Relaxed surfaces of K2I2Rb (P4/nmm)

Miller indices refer to the conventional cell with roughly a = 5.0 Å, c = 21.4 Å. A slab's termination, or an adsorbate's site, needn't be the most stable one. Unless it was free, the lattice is the bulk crystal's, which may come from another functional.

A (001) slab (4 I, 4 K and 2 Rb atoms), relaxed in r2SCAN+rVV10 with the first 4 atoms held:
10
Lattice="4.9549 0 0 0 4.9549 0 0 0 33.8841" pbc="T T F"
I 1.239 1.239 14.989
K 3.716 3.716 14.968
K 1.239 1.239 18.502
I 3.716 3.716 18.473
I 1.239 1.239 7.941
K 3.716 3.716 8.007
K 1.239 1.239 11.462
I 3.716 3.716 11.478
Rb 3.716 3.716 22.235
Rb 1.239 1.239 25.975

A (001) slab (4 I, 4 K and 2 Rb atoms), relaxed in r2SCAN+rVV10:
10
Lattice="4.9549 0 0 0 4.9549 0 0 0 33.9074" pbc="T T F"
Rb 1.239 1.239 7.943
I 1.239 1.239 11.712
K 3.716 3.716 11.669
K 1.239 1.239 15.216
I 3.716 3.716 15.188
I 1.239 1.239 18.72
K 3.716 3.716 18.691
K 1.239 1.239 22.239
I 3.716 3.716 22.195
Rb 3.716 3.716 25.964

A (110) slab (12 I, 12 K and 6 Rb atoms), relaxed in r2SCAN+rVV10:
30
Lattice="7.0073 0 0 0 21.7118 0 0 0 22.9073" pbc="T T F"
I 3.504 1.735 7.924
I 0 5.254 7.9
Rb 0 8.995 7.95
Rb 3.504 12.717 7.95
I 3.504 16.458 7.9
I 0 19.976 7.924
K 0 1.757 7.981
K 3.504 5.209 7.997
K 0 16.503 7.997
K 3.504 19.955 7.981
K 3.504 1.724 11.454
I 0 1.788 11.454
I 3.504 5.235 11.454
K 0 5.323 11.454
Rb 3.504 9.014 11.454
Rb 0 12.698 11.454
K 3.504 16.388 11.454
I 0 16.477 11.454
I 3.504 19.924 11.454
K 0 19.988 11.454
K 0 1.757 14.926
K 3.504 5.209 14.911
K 0 16.503 14.911
K 3.504 19.955 14.926
I 3.504 1.735 14.983
I 0 5.254 15.007
Rb 0 8.995 14.957
Rb 3.504 12.717 14.957
I 3.504 16.458 15.007
I 0 19.976 14.983

A (112) slab (16 I, 16 K and 8 Rb atoms), relaxed in r2SCAN+rVV10:
40
Lattice="7.0073 0 0 0 22.8146 0 0 0 29.1439" pbc="T T F"
I 0 14.26 7.884
K 3.504 14.334 7.944
Rb 0 6.207 8.973
I 3.504 17.573 9.025
K 0 17.513 9.084
Rb 3.504 9.455 10.1
I 0 20.828 10.159
K 3.504 20.817 10.229
K 0 13.062 11.134
I 3.504 13.024 11.159
K 0 1.293 11.344
I 3.504 1.268 11.324
Rb 3.504 4.816 12.262
K 3.504 16.377 12.327
I 0 16.343 12.366
Rb 0 8.269 13.48
K 0 19.681 13.469
I 3.504 19.673 13.526
I 0 11.881 14.452
K 3.504 11.865 14.511
K 3.504 0.189 14.633
I 0 0.172 14.692
I 3.504 15.194 15.618
Rb 0 3.785 15.664
K 0 15.187 15.675
I 0 18.524 16.778
K 3.504 18.491 16.817
Rb 3.504 7.237 16.882
K 0 10.76 17.8
I 3.504 10.786 17.82
K 0 21.806 18.01
I 3.504 21.844 17.984
K 3.504 14.051 18.915
Rb 3.504 2.599 19.044
I 0 14.04 18.985
I 3.504 17.295 20.119
K 0 17.355 20.059
Rb 0 5.847 20.171
K 3.504 20.534 21.2
I 0 20.608 21.26

A (113) slab (16 I, 16 K and 8 Rb atoms), relaxed in r2SCAN+rVV10:
40
Lattice="7.0073 0 0 3.5037 24.1222 0 0 0 29.9586" pbc="T T F"
I 7.007 12.825 7.871
K 3.504 12.914 7.94
Rb 3.504 7.665 9.424
I 3.504 15.941 9.506
K 7.007 15.862 9.557
I 3.504 11.115 10.895
K 7.007 11.147 10.916
Rb 3.504 2.961 11.079
I 7.007 18.973 11.119
K 3.504 18.955 11.208
Rb 7.007 6.136 12.552
K 3.504 14.245 12.583
I 7.007 14.203 12.621
I 3.504 21.987 12.834
K 7.007 22.046 12.782
K 3.504 9.518 14.044
I 7.007 9.535 14.052
Rb 7.007 1.264 14.161
K 7.007 17.326 14.212
I 3.504 17.307 14.284
I 3.504 12.617 15.675
K 7.007 12.598 15.746
Rb 3.504 4.538 15.797
K 3.504 20.407 15.915
I 7.007 20.389 15.907
I 3.504 7.938 17.125
K 7.007 7.878 17.176
I 7.007 15.721 17.337
K 3.504 15.679 17.375
Rb 7.007 23.788 17.406
K 3.504 10.969 18.751
I 7.007 10.951 18.839
Rb 7.007 2.841 18.88
K 7.007 18.777 19.042
I 3.504 18.81 19.064
K 7.007 14.062 20.401
I 3.504 13.983 20.453
Rb 3.504 22.259 20.535
K 3.504 17.01 22.018
I 7.007 17.1 22.088
